Relaxed structures: In0.6875Ga0.3125As/InAs0.25P0.75 on In0.75Al0.25As(001)

Each layer is strained to the substrate's lattice, and an alloy is one quasirandom cell.

Bulk InAs0.25P0.75, strained in its (001) plane (4 As, 16 In and 12 P atoms), relaxed in r2SCAN+rVV10:
32
Lattice="8.4584 0 0 0 8.4584 0 0 0 11.7625" pbc="T T T"
In 4.271 8.408 0.724
In 8.415 8.414 0.734
In 4.231 4.28 0.761
In 8.456 4.274 0.771
P 2.121 4.253 2.215
P 6.337 4.251 2.218
As 2.12 8.439 2.217
P 6.337 8.437 2.222
In 6.302 2.117 3.643
In 2.157 2.158 3.679
In 2.117 6.304 3.735
In 6.341 6.341 3.699
P 4.239 2.121 5.161
As 8.45 2.12 5.157
P 4.238 6.338 5.159
P 8.45 6.337 5.156
In 4.235 4.237 6.615
In 0.001 8.411 6.641
In 4.229 8.45 6.605
In 8.453 4.276 6.651
P 2.124 4.252 8.075
P 6.336 4.252 8.074
P 2.123 8.434 8.074
P 6.335 8.434 8.073
In 2.114 2.114 9.484
In 6.344 2.119 9.474
In 2.12 6.344 9.566
In 6.338 6.337 9.556
As 4.235 2.124 11.019
As 8.452 2.123 11.019
P 4.236 6.335 11.011
P 8.452 6.335 11.012

A superlattice of the two layers (30 As, 6 Ga, 42 In and 18 P atoms), relaxed in r2SCAN:
96
Lattice="8.4584 0 0 0 8.4584 0 0 0 35.4103" pbc="T T T"
Ga 4.229 0.006 0.683
In 4.237 4.22 0.678
In 8.45 4.264 0.72
In 0.005 8.429 0.765
As 2.247 0.003 2.174
As 6.215 0.013 2.16
As 2.128 4.231 2.213
As 6.331 4.219 2.22
In 2.16 2.118 3.745
In 2.174 6.345 3.74
In 6.29 6.35 3.703
In 6.299 2.111 3.752
As 0.001 2.106 5.236
As 8.442 6.356 5.181
As 4.254 6.247 5.333
As 4.227 2.222 5.366
Ga 4.248 4.254 6.782
In 8.433 4.255 6.753
In 4.249 8.447 6.764
In 8.43 8.437 6.75
As 2.214 4.329 8.18
As 2.109 8.362 8.239
As 6.341 0.003 8.327
As 6.238 4.231 8.267
In 2.147 2.122 9.626
Ga 6.302 2.116 9.641
Ga 2.151 6.343 9.618
Ga 6.309 6.345 9.631
As 0.004 6.32 10.898
As 8.357 2.136 10.982
As 4.228 6.43 11.023
As 4.321 2.024 11.107
In 4.243 4.249 12.514
In 8.441 4.252 12.501
Ga 4.254 8.435 12.497
In 8.44 8.435 12.459
As 6.257 8.433 13.943
As 2.206 8.457 13.898
As 2.109 4.225 14.019
As 6.347 4.245 14.044
In 2.134 2.079 15.516
In 6.326 2.09 15.511
In 2.128 6.373 15.51
In 6.334 6.361 15.549
As 8.455 2.097 17.039
As 4.234 2.115 17.077
As 4.223 6.337 17.074
As 0.008 6.357 17.059
In 8.416 0.005 18.605
In 0.003 4.221 18.594
In 4.227 4.232 18.623
In 4.269 8.449 18.596
P 2.113 4.231 20.062
P 6.347 4.232 20.056
As 2.119 8.455 20.081
P 6.337 8.452 20.082
In 6.305 2.12 21.507
In 2.157 2.159 21.549
In 6.345 6.335 21.526
In 2.115 6.299 21.564
P 4.241 2.121 23.015
As 8.45 2.118 23.013
P 4.239 6.335 22.984
P 8.45 6.335 22.984
In 4.237 4.243 24.449
In 4.231 8.442 24.442
In 8.454 4.281 24.483
In 0 8.402 24.477
P 2.123 4.254 25.898
P 6.338 4.254 25.898
P 2.122 8.431 25.906
P 6.338 8.431 25.907
In 2.112 2.118 27.304
In 6.348 2.124 27.296
In 2.117 6.338 27.388
In 6.343 6.331 27.379
As 4.235 2.132 28.83
As 8.454 2.139 28.844
P 4.236 6.326 28.817
P 8.453 6.319 28.835
In 4.232 4.284 30.337
In 4.271 8.405 30.271
In 8.414 8.412 30.286
In 8.457 4.276 30.384
P 2.142 4.26 31.813
P 6.318 4.256 31.817
As 2.121 8.434 31.75
P 6.334 8.432 31.757
In 2.178 2.13 33.226
In 6.283 2.088 33.194
In 2.137 6.337 33.306
In 6.322 6.372 33.269
P 4.237 2.01 34.738
As 8.453 2.107 34.66
P 8.45 6.356 34.691
P 4.239 6.448 34.77
